Relaxed structures: Os(0001) on TaC(001) (rock salt structure)

The metal film is strained to fit the substrate, and the learned potential PET-MAD placed it. DFT then relaxed the substrate's upper half and the film's two nearest planes, with the rest of the film rigid.

The substrate's slab alone (40 C and 40 Ta atoms), relaxed in r2SCAN+rVV10:
80
Lattice="3.1496 9.4489 0 -9.4489 3.1496 0 0 0 26.4926" pbc="T T F"
C -1.576 1.574 5.5
C -7.875 4.724 5.5
C -4.726 4.724 5.5
C -1.576 4.723 5.5
C 1.574 4.723 5.5
C -4.726 7.873 5.5
C -1.576 7.873 5.5
C 1.574 7.873 5.5
C -4.726 11.023 5.5
C -1.576 11.023 5.5
Ta -6.3 3.149 5.703
Ta -3.15 3.149 5.703
Ta -0.001 3.149 5.703
Ta -6.3 6.299 5.703
Ta -3.15 6.298 5.703
Ta -0.001 6.298 5.703
Ta -6.3 9.448 5.703
Ta -3.15 9.448 5.703
Ta -0.001 9.448 5.703
Ta 3.149 9.448 5.703
C 0 0 7.799
Ta -4.724 1.575 7.799
Ta -1.575 1.575 7.799
C -6.299 3.15 7.799
C -3.15 3.15 7.799
C 0 3.15 7.799
Ta -7.874 4.724 7.799
Ta -4.724 4.724 7.799
Ta -1.575 4.724 7.799
Ta 1.575 4.724 7.799
C -6.299 6.299 7.799
C -3.15 6.299 7.799
C 0 6.299 7.799
Ta -4.724 7.874 7.799
Ta -1.575 7.874 7.799
Ta 1.575 7.874 7.799
C -6.299 9.449 7.799
C -3.15 9.449 7.799
C 0 9.449 7.799
Ta -4.724 11.024 7.799
Ta -0.001 0.001 9.939
Ta -6.3 3.151 9.939
Ta -3.15 3.151 9.939
Ta -0.001 3.151 9.939
Ta -6.3 6.3 9.939
Ta -3.15 6.3 9.939
Ta -0.001 6.3 9.939
Ta -6.3 9.45 9.939
Ta -3.15 9.45 9.939
Ta -0.001 9.45 9.939
C -4.725 1.576 10.06
C -1.575 1.576 10.06
C -7.875 4.725 10.06
C -4.725 4.725 10.06
C -1.575 4.725 10.06
C 1.574 4.725 10.06
C -4.725 7.875 10.06
C -1.575 7.875 10.06
C 1.574 7.875 10.06
C -4.725 11.025 10.06
Ta -4.725 1.576 12.106
Ta -1.575 1.576 12.106
Ta -7.875 4.725 12.106
Ta -4.725 4.725 12.106
Ta -1.575 4.725 12.106
Ta 1.574 4.725 12.106
Ta -4.725 7.875 12.106
Ta -1.575 7.875 12.106
Ta 1.574 7.875 12.106
Ta -4.725 11.025 12.106
C -0.001 0.001 12.293
C -6.3 3.151 12.293
C -3.15 3.151 12.293
C -0.001 3.151 12.293
C -6.3 6.3 12.293
C -3.15 6.3 12.293
C -0.001 6.3 12.293
C -6.3 9.45 12.293
C -3.15 9.45 12.293
C -0.001 9.45 12.293

The strained film alone (60 Os atoms), relaxed in r2SCAN+rVV10:
60
Lattice="3.1496 9.4489 0 -9.4489 3.1496 0 0 0 26.4926" pbc="T T F"
Os -0.461 1.49 14.726
Os -3.19 1.7 14.726
Os 1.009 3.8 14.726
Os -1.721 4.01 14.726
Os -4.45 4.22 14.726
Os -7.18 4.43 14.726
Os -0.251 6.319 14.726
Os -2.98 6.529 14.726
Os -5.71 6.739 14.726
Os 1.219 8.629 14.726
Os -1.511 8.839 14.726
Os -4.24 9.049 14.726
Os -6.97 9.259 14.726
Os -2.77 11.359 14.726
Os -5.5 11.569 14.726
Os -1.781 2.405 16.794
Os -4.511 2.615 16.794
Os -7.241 2.825 16.794
Os -0.312 4.714 16.794
Os -3.041 4.924 16.794
Os -5.771 5.134 16.794
Os -8.501 5.344 16.794
Os 1.158 7.024 16.794
Os -1.571 7.234 16.794
Os -4.301 7.444 16.794
Os -7.031 7.654 16.794
Os 2.628 9.334 16.794
Os -0.102 9.544 16.794
Os -2.831 9.754 16.794
Os -5.561 9.964 16.794
Os -0.466 1.488 18.921
Os -3.196 1.698 18.921
Os 1.004 3.798 18.921
Os -1.726 4.008 18.921
Os -4.455 4.218 18.921
Os -7.185 4.428 18.921
Os -0.256 6.318 18.921
Os -2.986 6.528 18.921
Os -5.715 6.738 18.921
Os 1.214 8.627 18.921
Os -1.516 8.837 18.921
Os -4.246 9.047 18.921
Os -6.975 9.257 18.921
Os -2.776 11.357 18.921
Os -5.505 11.567 18.921
Os -1.796 2.398 21.077
Os -4.525 2.608 21.077
Os -7.255 2.818 21.077
Os -0.326 4.708 21.077
Os -3.056 4.918 21.077
Os -5.785 5.128 21.077
Os -8.515 5.338 21.077
Os 1.144 7.018 21.077
Os -1.586 7.228 21.077
Os -4.315 7.438 21.077
Os -7.045 7.648 21.077
Os 2.614 9.327 21.077
Os -0.116 9.537 21.077
Os -2.846 9.747 21.077
Os -5.575 9.957 21.077
